Relaxed crystal structures

LiSrMgGaS4 (I-4), relaxed in r2SCAN:
{"group": "I-4", "cell": {"a": 6.57, "c": 8.005}, "sites": [["Sr", "2a", 0, 0, 0], ["Ga", "2b", 0, 0, 0.5], ["Li", "2c", 0, 0.5, 0.25], ["Mg", "2d", 0, 0.5, 0.75], ["S", "8g", 0.2054, 0.2011, 0.3418]]}
